Relaxed surfaces of Co2Te3O8 (C2/c)

Miller indices refer to the conventional cell with roughly a = 12.7 Å, b = 5.2 Å, c = 11.6 Å, beta = 99.0°. A slab's termination, or an adsorbate's site, needn't be the most stable one. Unless it was free, the lattice is the bulk crystal's, which may come from another functional.

A (111) slab (16 Co, 64 O and 24 Te atoms), relaxed in r2SCAN+U:
104
Lattice="12.7414 0 0 -0.3247 13.7962 0 0 0 22.1038" pbc="T T F"
Te 4.849 5.366 7.173
O 6.208 6.849 7.176
Te 4.688 12.264 7.177
O 6.05 13.742 7.171
O 3.432 3.604 7.295
O 3.262 10.496 7.3
O 3.425 6.526 7.542
O 3.265 13.425 7.54
Co 3.621 1.605 7.579
Co 3.453 8.501 7.583
O 11.642 1.432 7.735
O 7.891 2.091 7.749
O 11.475 8.321 7.747
O 7.724 8.991 7.759
Co 9.807 1.696 8.014
O 1.704 1.925 7.972
Co 9.64 8.593 8.025
O 1.534 8.818 7.982
Te 1.786 3.816 8.341
Te 1.62 10.711 8.346
O 5.162 1.912 8.637
O 4.994 8.814 8.644
Te 6.785 0.933 8.779
Te 6.615 7.832 8.785
O 9.313 0.024 8.921
O 5.41 4.937 8.911
O 9.141 6.925 8.932
O 5.243 11.839 8.919
O 9.823 3.412 8.978
Te 8.065 4.123 8.962
O 9.656 10.31 8.983
Te 7.898 11.023 8.964
Te -0.019 1.139 9.22
Te -0.186 8.037 9.233
O 0.182 3.033 9.697
O 0.014 9.93 9.709
O 2.777 3.772 9.932
O 2.609 10.668 9.939
Co 4.835 3.389 10.043
O 7.196 2.882 10.139
O 7.026 9.787 10.146
Co 4.67 10.29 10.051
O 11.212 1.339 10.493
O 11.042 8.235 10.504
Co 11.06 3.545 10.585
O 8.324 5.081 10.639
O 11.094 5.563 10.631
Co 10.893 10.447 10.594
O 8.161 11.987 10.637
O 10.929 12.464 10.64
Te 9.646 6.737 10.749
Te 9.483 13.641 10.742
Te 2.924 0.154 11.352
O 1.475 1.33 11.449
Te 2.765 7.063 11.356
O 4.242 1.809 11.455
Co 1.514 3.346 11.511
O 1.31 8.23 11.47
O 4.076 8.719 11.469
Co 1.349 10.247 11.521
O 1.366 5.56 11.596
O 1.196 12.456 11.601
O 5.387 3.997 11.95
O 5.221 10.909 11.957
Co 7.737 3.503 12.051
Co 7.571 10.406 12.053
O 9.799 3.126 12.165
O 9.631 10.029 12.171
O 12.395 3.865 12.391
O 12.227 10.764 12.399
Te 12.598 5.757 12.867
Te 12.428 12.656 12.875
Te 4.508 2.766 13.132
O 2.751 3.478 13.118
Te 4.347 9.681 13.144
O 2.588 10.386 13.13
O 7.183 1.939 13.182
O 3.266 6.867 13.172
O 7.014 8.84 13.177
O 3.093 13.776 13.172
Te 5.802 5.952 13.318
Te 5.642 12.863 13.328
O 7.404 4.954 13.48
O 7.243 11.863 13.477
Te 10.783 3.087 13.762
Te 10.611 9.985 13.771
O 10.866 4.98 14.112
Co 2.768 5.198 14.077
O 10.703 11.877 14.124
Co 2.601 12.107 14.084
O 4.681 4.797 14.339
O 4.517 11.708 14.346
O 0.932 5.466 14.355
O 0.766 12.37 14.361
Co 8.967 5.335 14.525
Co 8.801 12.235 14.533
O 9.158 0.383 14.614
O 8.99 7.281 14.605
O 9.14 3.306 14.801
O 8.968 10.208 14.806
O 6.379 0.048 14.937
Te 7.72 1.55 14.936
O 6.207 6.942 14.926
Te 7.548 8.441 14.93

A (111) slab with CO added as an adsorbate (1 C, 16 Co, 65 O and 24 Te atoms), relaxed in r2SCAN+U with the first 34 atoms held:
106
Lattice="12.7414 0 0 -0.3247 13.7962 0 0 0 22.1038" pbc="T T F"
Te 4.881 5.302 5.857
O 6.158 6.877 5.884
Te 4.721 12.201 5.857
O 5.997 13.776 5.885
O 3.448 3.601 5.974
O 3.288 10.5 5.974
O 3.411 6.444 6.098
O 3.251 13.341 6.103
Co 3.638 1.496 6.242
Co 3.475 8.394 6.241
O 11.73 1.439 6.395
O 11.566 8.338 6.396
O 7.879 2.107 6.505
O 7.717 9.003 6.504
O 1.755 1.921 6.771
O 1.592 8.821 6.77
Co 9.878 1.67 6.867
Co 9.715 8.568 6.869
Te 1.827 3.821 7.051
Te 1.667 10.722 7.051
O 5.126 1.906 7.415
O 4.963 8.802 7.414
Te 6.757 0.937 7.505
Te 6.594 7.833 7.503
O 5.378 4.948 7.628
O 5.219 11.844 7.628
Te 8.054 4.118 7.718
O 9.103 6.864 7.688
Te 7.89 11.016 7.718
O 8.939 13.762 7.686
O 9.813 3.442 7.762
O 9.649 10.34 7.764
Te 0.001 1.158 7.927
Te -0.16 8.057 7.927
O 0.179 3.04 8.448
O 0.017 9.94 8.443
O 2.791 3.817 8.659
O 2.625 10.718 8.659
Co 4.863 3.397 8.805
Co 4.68 10.291 8.791
O 7.17 2.886 8.898
O 7.013 9.783 8.896
O 11.126 1.352 9.085
O 10.965 8.251 9.087
Co 11.058 3.54 9.371
O 8.313 5.066 9.416
O 11.097 5.561 9.411
Co 10.899 10.443 9.355
O 8.149 11.971 9.408
O 10.934 12.461 9.4
Te 9.623 6.7 9.499
Te 9.462 13.602 9.496
Te 2.943 0.2 10.113
Te 2.788 7.102 10.107
O 1.477 1.346 10.211
O 4.276 1.831 10.198
Co 1.511 3.362 10.244
O 1.307 8.233 10.205
O 4.082 8.723 10.187
Co 1.344 10.253 10.237
O 1.426 5.548 10.515
O 1.279 12.45 10.517
O 5.437 4.008 10.731
O 5.217 10.901 10.691
Co 7.729 3.481 10.819
Co 7.546 10.419 10.792
O 9.772 3.055 10.936
O 9.616 9.979 10.935
O 12.382 3.855 11.168
O 12.226 10.758 11.151
Te 12.574 5.724 11.681
Te 12.396 12.647 11.673
O 2.789 3.477 11.829
O 2.577 10.351 11.836
O 3.459 0.04 11.924
Te 4.538 2.769 11.893
O 3.317 6.923 11.911
Te 4.343 9.683 11.89
O 7.168 1.929 11.983
O 6.973 8.914 11.986
Te 5.887 5.933 12.137
Te 5.638 12.858 12.089
O 7.52 4.96 12.237
O 7.273 11.896 12.165
Te 10.598 9.976 12.527
Te 10.707 3.051 12.561
Co 2.717 5.232 12.74
Co 2.518 12.123 12.725
O 10.657 11.877 12.814
O 10.731 4.945 12.859
O 4.733 4.801 13.137
O 4.516 11.665 13.076
O 0.853 5.444 13.212
O 0.667 12.362 13.204
O 9.074 7.496 13.325
Co 8.762 12.284 13.345
O 9.134 0.406 13.516
Co 8.92 5.542 13.48
O 9.102 3.14 13.64
O 8.963 10.225 13.612
O 6.399 6.89 13.742
Te 7.578 8.563 13.718
O 6.052 13.788 13.711
Te 7.681 1.57 13.757
C 8.62 5.144 15.428
O 8.446 4.861 16.503

A (111) slab with CO added as an adsorbate (1 C, 16 Co, 65 O and 24 Te atoms), relaxed in r2SCAN+U with the first 34 atoms held:
106
Lattice="12.7414 0 0 -0.3247 13.7962 0 0 0 22.1038" pbc="T T F"
Te 4.881 5.302 5.857
O 6.158 6.877 5.884
Te 4.721 12.201 5.857
O 5.997 13.776 5.885
O 3.448 3.601 5.974
O 3.288 10.5 5.974
O 3.411 6.444 6.098
O 3.251 13.341 6.103
Co 3.638 1.496 6.242
Co 3.475 8.394 6.241
O 11.73 1.439 6.395
O 11.566 8.338 6.396
O 7.879 2.107 6.505
O 7.717 9.003 6.504
O 1.755 1.921 6.771
O 1.592 8.821 6.77
Co 9.878 1.67 6.867
Co 9.715 8.568 6.869
Te 1.827 3.821 7.051
Te 1.667 10.722 7.051
O 5.126 1.906 7.415
O 4.963 8.802 7.414
Te 6.757 0.937 7.505
Te 6.594 7.833 7.503
O 5.378 4.948 7.628
O 5.219 11.844 7.628
Te 8.054 4.118 7.718
O 9.103 6.864 7.688
Te 7.89 11.016 7.718
O 8.939 13.762 7.686
O 9.813 3.442 7.762
O 9.649 10.34 7.764
Te 0.001 1.158 7.927
Te -0.16 8.057 7.927
O 0.179 3.036 8.442
O 0.018 9.936 8.451
O 2.786 3.823 8.659
O 2.629 10.706 8.66
Co 4.846 3.404 8.799
Co 4.688 10.287 8.798
O 7.178 2.886 8.899
O 7.012 9.784 8.899
O 11.124 1.351 9.081
O 10.965 8.247 9.09
Co 11.062 3.531 9.359
O 8.317 5.073 9.402
O 11.089 5.554 9.387
Co 10.901 10.442 9.365
O 8.148 11.97 9.411
O 10.938 12.459 9.39
Te 9.619 6.702 9.495
Te 9.465 13.598 9.495
Te 2.95 0.27 10.132
Te 2.778 7.063 10.139
O 4.201 1.915 10.223
O 1.328 8.235 10.233
O 4.105 8.695 10.231
Co 1.357 10.254 10.248
O 1.46 1.38 10.287
Co 1.523 3.397 10.273
O 1.368 5.566 10.407
O 1.301 12.466 10.529
O 5.421 4.051 10.686
O 5.237 10.908 10.697
Co 7.729 3.521 10.799
Co 7.553 10.421 10.808
O 9.776 3.068 10.94
O 9.62 9.995 10.949
O 12.373 3.872 11.139
O 12.237 10.767 11.162
Te 12.521 5.776 11.579
Te 12.419 12.654 11.664
O 2.604 10.361 11.848
O 3.496 0.05 11.928
Te 4.523 2.887 11.925
O 2.778 3.627 11.899
Te 4.366 9.691 11.893
O 7.169 2.006 11.994
O 3.288 6.854 11.954
O 7.035 8.868 11.977
O 7.529 5.092 12.09
Te 5.86 5.991 12.062
Te 5.65 12.892 12.101
O 7.28 11.916 12.188
Te 10.73 3.11 12.55
Te 10.576 9.999 12.559
Co 2.532 12.144 12.717
O 10.785 5.013 12.784
O 10.648 11.898 12.831
Co 2.644 5.293 12.993
O 4.876 4.741 13.099
O 0.76 5.53 13.141
O 4.536 11.711 13.095
O 0.682 12.382 13.205
Co 8.935 5.455 13.361
Co 8.77 12.335 13.351
O 9.154 0.493 13.492
O 9.009 7.402 13.538
O 9.108 3.336 13.632
O 8.948 10.221 13.632
O 6.41 0.051 13.718
O 6.275 6.924 13.706
Te 7.686 1.632 13.754
Te 7.527 8.531 13.753
C 3.111 5.529 14.935
O 3.416 5.695 16.007

A (111) slab with CO added as an adsorbate (1 C, 16 Co, 65 O and 24 Te atoms, net moment 2 μB), relaxed in r2SCAN+U with the first 34 atoms held:
106
Lattice="12.7414 0 0 -0.3247 13.7962 0 0 0 22.1038" pbc="T T F"
Te 4.881 5.302 5.857
O 6.158 6.877 5.884
Te 4.721 12.201 5.857
O 5.997 13.776 5.885
O 3.448 3.601 5.974
O 3.288 10.5 5.974
O 3.411 6.444 6.098
O 3.251 13.341 6.103
Co 3.638 1.496 6.242
Co 3.475 8.394 6.241
O 11.73 1.439 6.395
O 11.566 8.338 6.396
O 7.879 2.107 6.505
O 7.717 9.003 6.504
O 1.755 1.921 6.771
O 1.592 8.821 6.77
Co 9.878 1.67 6.867
Co 9.715 8.568 6.869
Te 1.827 3.821 7.051
Te 1.667 10.722 7.051
O 5.126 1.906 7.415
O 4.963 8.802 7.414
Te 6.757 0.937 7.505
Te 6.594 7.833 7.503
O 5.378 4.948 7.628
O 5.219 11.844 7.628
Te 8.054 4.118 7.718
O 9.103 6.864 7.688
Te 7.89 11.016 7.718
O 8.939 13.762 7.686
O 9.813 3.442 7.762
O 9.649 10.34 7.764
Te 0.001 1.158 7.927
Te -0.16 8.057 7.927
O 0.02 9.942 8.442
O 0.179 3.04 8.45
O 2.787 3.817 8.66
O 2.63 10.715 8.658
Co 4.851 3.394 8.795
Co 4.69 10.29 8.793
O 7.177 2.886 8.9
O 7.013 9.782 8.898
O 11.125 1.352 9.081
O 10.968 8.252 9.086
Co 11.056 3.546 9.357
O 8.313 5.071 9.415
O 11.095 5.564 9.406
Co 10.906 10.444 9.353
O 8.152 11.966 9.414
O 10.94 12.461 9.398
Te 9.618 6.703 9.501
Te 9.464 13.599 9.496
Te 2.946 0.201 10.102
Te 2.782 7.09 10.099
O 1.468 1.336 10.216
O 4.246 1.831 10.19
Co 1.503 3.356 10.241
O 1.31 8.233 10.195
O 4.096 8.717 10.182
Co 1.354 10.25 10.237
O 1.427 5.546 10.506
O 1.288 12.441 10.52
O 5.405 3.995 10.703
O 5.239 10.894 10.708
Co 7.73 3.499 10.82
Co 7.577 10.381 10.806
O 9.777 3.057 10.927
O 9.637 9.978 10.933
O 12.369 3.879 11.164
O 12.241 10.754 11.153
Te 12.557 5.768 11.66
Te 12.414 12.636 11.678
O 2.75 3.459 11.839
O 2.603 10.335 11.841
O 3.487 0.018 11.906
Te 4.511 2.781 11.89
O 3.298 6.928 11.906
Te 4.361 9.653 11.884
O 7.197 1.922 11.967
O 7.055 8.822 11.958
Te 5.848 5.919 12.089
Te 5.658 12.825 12.086
O 7.464 4.953 12.235
O 7.289 11.857 12.201
Te 10.744 3.108 12.529
Te 10.61 9.953 12.532
Co 2.683 5.231 12.729
Co 2.54 12.113 12.725
O 10.727 5.013 12.781
O 10.672 11.851 12.84
O 4.687 4.772 13.09
O 4.534 11.668 13.095
O 0.821 5.47 13.195
O 0.691 12.354 13.207
O 8.992 7.24 13.422
Co 8.788 12.259 13.359
O 9.152 0.419 13.501
O 9.137 3.288 13.641
Co 8.912 5.29 13.624
O 8.995 10.139 13.617
Te 7.676 1.55 13.736
O 6.199 6.934 13.7
Te 7.559 8.429 13.718
O 6.077 13.793 13.713
C 7.927 5.275 15.204
O 7.377 5.195 16.189

A (111) slab with CO added as an adsorbate (1 C, 16 Co, 65 O and 24 Te atoms), relaxed in r2SCAN+U with the first 34 atoms held:
106
Lattice="12.7414 0 0 -0.3247 13.7962 0 0 0 22.1038" pbc="T T F"
Te 4.881 5.302 5.857
O 6.158 6.877 5.884
Te 4.721 12.201 5.857
O 5.997 13.776 5.885
O 3.448 3.601 5.974
O 3.288 10.5 5.974
O 3.411 6.444 6.098
O 3.251 13.341 6.103
Co 3.638 1.496 6.242
Co 3.475 8.394 6.241
O 11.73 1.439 6.395
O 11.566 8.338 6.396
O 7.879 2.107 6.505
O 7.717 9.003 6.504
O 1.755 1.921 6.771
O 1.592 8.821 6.77
Co 9.878 1.67 6.867
Co 9.715 8.568 6.869
Te 1.827 3.821 7.051
Te 1.667 10.722 7.051
O 5.126 1.906 7.415
O 4.963 8.802 7.414
Te 6.757 0.937 7.505
Te 6.594 7.833 7.503
O 5.378 4.948 7.628
O 5.219 11.844 7.628
Te 8.054 4.118 7.718
O 9.103 6.864 7.688
Te 7.89 11.016 7.718
O 8.939 13.762 7.686
O 9.813 3.442 7.762
O 9.649 10.34 7.764
Te 0.001 1.158 7.927
Te -0.16 8.057 7.927
O 0.179 3.039 8.448
O 0.016 9.941 8.443
O 2.79 3.816 8.659
O 2.625 10.718 8.659
Co 4.86 3.398 8.803
Co 4.681 10.29 8.79
O 7.172 2.886 8.899
O 7.011 9.783 8.895
O 11.126 1.351 9.083
O 10.966 8.251 9.087
Co 11.058 3.541 9.369
O 8.317 5.065 9.416
O 11.1 5.56 9.409
Co 10.899 10.441 9.355
O 8.148 11.971 9.409
O 10.934 12.459 9.402
Te 9.625 6.698 9.499
Te 9.462 13.601 9.496
Te 2.942 0.2 10.113
Te 2.784 7.099 10.106
O 1.477 1.347 10.213
O 4.273 1.831 10.198
Co 1.51 3.363 10.245
O 1.304 8.233 10.204
O 4.082 8.721 10.185
Co 1.343 10.251 10.236
O 1.424 5.549 10.515
O 1.279 12.449 10.519
O 5.431 4.011 10.73
O 5.219 10.898 10.691
Co 7.733 3.481 10.821
Co 7.544 10.414 10.792
O 9.775 3.051 10.935
O 9.614 9.978 10.936
O 12.382 3.856 11.17
O 12.226 10.757 11.152
Te 12.572 5.726 11.682
Te 12.396 12.644 11.674
O 2.786 3.477 11.831
O 2.579 10.347 11.836
O 3.462 0.037 11.923
Te 4.535 2.771 11.892
O 3.313 6.923 11.91
Te 4.344 9.678 11.886
O 7.167 1.922 11.976
O 6.978 8.901 11.982
Te 5.882 5.935 12.139
Te 5.637 12.853 12.088
O 7.516 4.961 12.235
O 7.27 11.889 12.168
Te 10.594 9.973 12.529
Te 10.712 3.051 12.559
Co 2.715 5.232 12.743
Co 2.518 12.12 12.725
O 10.655 11.874 12.816
O 10.728 4.944 12.859
O 4.729 4.802 13.138
O 4.513 11.664 13.077
O 0.85 5.446 13.213
O 0.669 12.357 13.206
O 9.067 7.492 13.346
Co 8.76 12.277 13.349
O 9.13 0.399 13.513
Co 8.914 5.536 13.489
O 9.104 3.13 13.637
O 8.963 10.221 13.616
O 6.391 6.89 13.745
Te 7.57 8.561 13.722
O 6.05 13.785 13.71
Te 7.679 1.564 13.751
C 8.587 5.098 15.422
O 8.375 4.769 16.476

A (111) slab with H2O added as an adsorbate (16 Co, 2 H, 65 O and 24 Te atoms, net moment 2 μB), relaxed in r2SCAN+U with the first 34 atoms held:
107
Lattice="12.7414 0 0 -0.3247 13.7962 0 0 0 22.1038" pbc="T T F"
Te 4.881 5.302 5.857
O 6.158 6.877 5.884
Te 4.721 12.201 5.857
O 5.997 13.776 5.885
O 3.448 3.601 5.974
O 3.288 10.5 5.974
O 3.411 6.444 6.098
O 3.251 13.341 6.103
Co 3.638 1.496 6.242
Co 3.475 8.394 6.241
O 11.73 1.439 6.395
O 11.566 8.338 6.396
O 7.879 2.107 6.505
O 7.717 9.003 6.504
O 1.755 1.921 6.771
O 1.592 8.821 6.77
Co 9.878 1.67 6.867
Co 9.715 8.568 6.869
Te 1.827 3.821 7.051
Te 1.667 10.722 7.051
O 5.126 1.906 7.415
O 4.963 8.802 7.414
Te 6.757 0.937 7.505
Te 6.594 7.833 7.503
O 5.378 4.948 7.628
O 5.219 11.844 7.628
Te 8.054 4.118 7.718
O 9.103 6.864 7.688
Te 7.89 11.016 7.718
O 8.939 13.762 7.686
O 9.813 3.442 7.762
O 9.649 10.34 7.764
Te 0.001 1.158 7.927
Te -0.16 8.057 7.927
O 0.178 3.041 8.448
O 0.019 9.943 8.44
O 2.787 3.818 8.66
O 2.632 10.717 8.657
Co 4.849 3.396 8.792
Co 4.693 10.291 8.795
O 7.177 2.889 8.902
O 7.012 9.783 8.898
O 11.125 1.352 9.081
O 10.968 8.253 9.086
Co 11.056 3.546 9.359
O 8.314 5.072 9.412
O 11.093 5.563 9.411
Co 10.906 10.444 9.352
O 8.151 11.965 9.415
O 10.939 12.461 9.402
Te 9.617 6.704 9.502
Te 9.463 13.599 9.496
Te 2.949 0.206 10.104
Te 2.776 7.089 10.1
O 1.471 1.339 10.216
O 4.25 1.837 10.19
Co 1.5 3.36 10.241
O 1.31 8.239 10.188
O 4.101 8.719 10.183
Co 1.357 10.254 10.236
O 1.428 5.548 10.508
O 1.288 12.444 10.518
O 5.39 4.014 10.696
O 5.247 10.895 10.713
Co 7.737 3.51 10.82
Co 7.571 10.379 10.81
O 9.778 3.059 10.933
O 9.636 9.979 10.934
O 12.376 3.875 11.161
O 12.243 10.754 11.156
Te 12.548 5.766 11.668
Te 12.418 12.637 11.679
O 2.748 3.46 11.845
O 2.61 10.343 11.837
O 3.487 0.023 11.908
Te 4.511 2.792 11.889
O 3.29 6.942 11.909
Te 4.364 9.651 11.882
O 7.208 1.931 11.962
O 7.049 8.816 11.967
Te 5.846 5.92 12.061
Te 5.66 12.828 12.095
O 7.458 4.973 12.208
O 7.292 11.859 12.207
Te 10.751 3.108 12.533
Te 10.616 9.949 12.529
Co 2.682 5.239 12.723
Co 2.545 12.116 12.729
O 10.754 5.016 12.773
O 10.674 11.846 12.846
O 4.69 4.774 13.082
O 4.537 11.679 13.107
O 0.824 5.47 13.198
O 0.696 12.356 13.207
Co 8.795 12.269 13.354
O 9.164 0.431 13.5
O 8.997 7.249 13.454
Co 8.968 5.287 13.602
O 8.995 10.136 13.615
O 6.416 0.01 13.717
Te 7.689 1.564 13.729
O 9.156 3.31 13.665
O 6.187 6.917 13.705
Te 7.586 8.446 13.727
H 6.896 5.834 14.758
O 7.672 5.346 15.145
H 7.358 4.482 15.427

A (111) slab with H2O added as an adsorbate (16 Co, 2 H, 65 O and 24 Te atoms), relaxed in r2SCAN+U with the first 34 atoms held:
107
Lattice="12.7414 0 0 -0.3247 13.7962 0 0 0 22.1038" pbc="T T F"
Te 4.881 5.302 5.857
O 6.158 6.877 5.884
Te 4.721 12.201 5.857
O 5.997 13.776 5.885
O 3.448 3.601 5.974
O 3.288 10.5 5.974
O 3.411 6.444 6.098
O 3.251 13.341 6.103
Co 3.638 1.496 6.242
Co 3.475 8.394 6.241
O 11.73 1.439 6.395
O 11.566 8.338 6.396
O 7.879 2.107 6.505
O 7.717 9.003 6.504
O 1.755 1.921 6.771
O 1.592 8.821 6.77
Co 9.878 1.67 6.867
Co 9.715 8.568 6.869
Te 1.827 3.821 7.051
Te 1.667 10.722 7.051
O 5.126 1.906 7.415
O 4.963 8.802 7.414
Te 6.757 0.937 7.505
Te 6.594 7.833 7.503
O 5.378 4.948 7.628
O 5.219 11.844 7.628
Te 8.054 4.118 7.718
O 9.103 6.864 7.688
Te 7.89 11.016 7.718
O 8.939 13.762 7.686
O 9.813 3.442 7.762
O 9.649 10.34 7.764
Te 0.001 1.158 7.927
Te -0.16 8.057 7.927
O 0.178 3.039 8.446
O 0.017 9.94 8.445
O 2.789 3.816 8.66
O 2.625 10.717 8.659
Co 4.856 3.398 8.799
Co 4.682 10.29 8.792
O 7.171 2.888 8.9
O 7.011 9.783 8.895
O 11.126 1.35 9.085
O 10.966 8.251 9.086
Co 11.06 3.541 9.371
O 8.316 5.067 9.413
O 11.1 5.56 9.41
Co 10.898 10.44 9.357
O 8.148 11.969 9.409
O 10.934 12.458 9.403
Te 9.626 6.699 9.499
Te 9.462 13.601 9.496
Te 2.94 0.195 10.111
Te 2.78 7.092 10.111
O 1.476 1.343 10.209
O 4.272 1.828 10.192
Co 1.511 3.36 10.247
O 1.304 8.231 10.209
O 4.085 8.718 10.188
Co 1.345 10.249 10.238
O 1.432 5.544 10.529
O 1.277 12.445 10.517
O 5.412 4.019 10.722
O 5.222 10.899 10.695
Co 7.735 3.489 10.815
Co 7.543 10.413 10.794
O 9.779 3.065 10.942
O 9.614 9.977 10.94
O 12.392 3.846 11.17
O 12.225 10.754 11.157
Te 12.572 5.712 11.702
Te 12.398 12.641 11.677
O 2.782 3.464 11.839
O 2.584 10.349 11.836
O 3.461 0.036 11.921
Te 4.534 2.767 11.886
O 3.316 6.92 11.915
Te 4.347 9.674 11.886
O 7.176 1.926 11.964
O 6.978 8.898 11.986
Te 5.869 5.937 12.119
Te 5.638 12.855 12.089
O 7.497 4.968 12.209
O 7.274 11.893 12.169
Te 10.594 9.971 12.532
Te 10.715 3.039 12.566
Co 2.717 5.225 12.742
Co 2.523 12.119 12.73
O 10.656 11.873 12.821
O 10.779 4.928 12.881
O 4.734 4.794 13.136
O 4.519 11.672 13.084
O 0.86 5.435 13.225
O 0.672 12.356 13.207
Co 8.763 12.287 13.348
O 9.06 7.492 13.368
O 9.141 0.414 13.509
Co 8.948 5.503 13.457
O 9.103 3.161 13.637
O 8.957 10.226 13.618
O 6.387 0 13.708
Te 7.687 1.576 13.738
O 6.338 6.897 13.749
Te 7.58 8.574 13.727
H 7.104 5.788 14.986
O 7.947 5.374 15.287
H 7.749 4.461 15.52

A (111) slab (16 Co, 64 O and 24 Te atoms), relaxed in r2SCAN+U with the first 34 atoms held:
104
Lattice="12.7414 0 0 -0.3247 13.7962 0 0 0 22.1038" pbc="T T F"
Te 4.881 5.302 5.857
O 6.158 6.877 5.884
Te 4.721 12.201 5.857
O 5.997 13.776 5.885
O 3.448 3.601 5.974
O 3.288 10.5 5.974
O 3.411 6.444 6.098
O 3.251 13.341 6.103
Co 3.638 1.496 6.242
Co 3.475 8.394 6.241
O 11.73 1.439 6.395
O 11.566 8.338 6.396
O 7.879 2.107 6.505
O 7.717 9.003 6.504
O 1.755 1.921 6.771
O 1.592 8.821 6.77
Co 9.878 1.67 6.867
Co 9.715 8.568 6.869
Te 1.827 3.821 7.051
Te 1.667 10.722 7.051
O 5.126 1.906 7.415
O 4.963 8.802 7.414
Te 6.757 0.937 7.505
Te 6.594 7.833 7.503
O 5.378 4.948 7.628
O 5.219 11.844 7.628
Te 8.054 4.118 7.718
O 9.103 6.864 7.688
Te 7.89 11.016 7.718
O 8.939 13.762 7.686
O 9.813 3.442 7.762
O 9.649 10.34 7.764
Te 0.001 1.158 7.927
Te -0.16 8.057 7.927
O 0.178 3.04 8.446
O 0.015 9.94 8.443
O 2.789 3.815 8.658
O 2.627 10.714 8.659
Co 4.85 3.396 8.794
Co 4.687 10.291 8.794
O 7.175 2.886 8.9
O 7.013 9.784 8.9
O 11.126 1.352 9.085
O 10.965 8.251 9.087
Co 11.062 3.542 9.364
O 8.316 5.069 9.413
O 11.099 5.56 9.403
Co 10.899 10.44 9.364
O 8.15 11.968 9.412
O 10.935 12.458 9.401
Te 9.626 6.701 9.497
Te 9.462 13.599 9.496
Te 2.945 0.195 10.106
Te 2.779 7.093 10.104
O 1.474 1.337 10.202
O 4.259 1.827 10.189
Co 1.509 3.355 10.24
O 1.308 8.235 10.206
O 4.092 8.725 10.19
Co 1.346 10.253 10.241
O 1.439 5.544 10.508
O 1.281 12.444 10.514
O 5.396 4.013 10.704
O 5.235 10.908 10.704
Co 7.723 3.502 10.808
Co 7.557 10.401 10.809
O 9.784 3.081 10.947
O 9.618 9.98 10.947
O 12.392 3.856 11.162
O 12.23 10.755 11.159
Te 12.571 5.739 11.676
Te 12.407 12.637 11.674
O 2.76 3.456 11.84
O 2.596 10.355 11.839
O 3.469 0.033 11.916
Te 4.519 2.777 11.882
O 3.304 6.926 11.911
Te 4.354 9.676 11.883
O 7.19 1.951 11.974
O 7.026 8.853 11.983
Te 5.818 5.961 12.102
Te 5.651 12.859 12.099
O 7.449 4.992 12.186
O 7.283 11.891 12.188
Te 10.743 3.073 12.556
Te 10.578 9.975 12.555
Co 2.699 5.225 12.74
Co 2.532 12.125 12.737
O 10.82 4.973 12.839
O 10.653 11.875 12.833
O 4.696 4.791 13.102
O 4.53 11.688 13.099
O 0.846 5.458 13.207
O 0.68 12.357 13.206
Co 8.937 5.401 13.36
Co 8.77 12.3 13.363
O 9.154 0.454 13.503
O 9.001 7.353 13.496
O 9.12 3.296 13.629
O 8.961 10.199 13.633
O 6.411 0.02 13.718
Te 7.685 1.595 13.746
O 6.258 6.914 13.725
Te 7.53 8.49 13.75
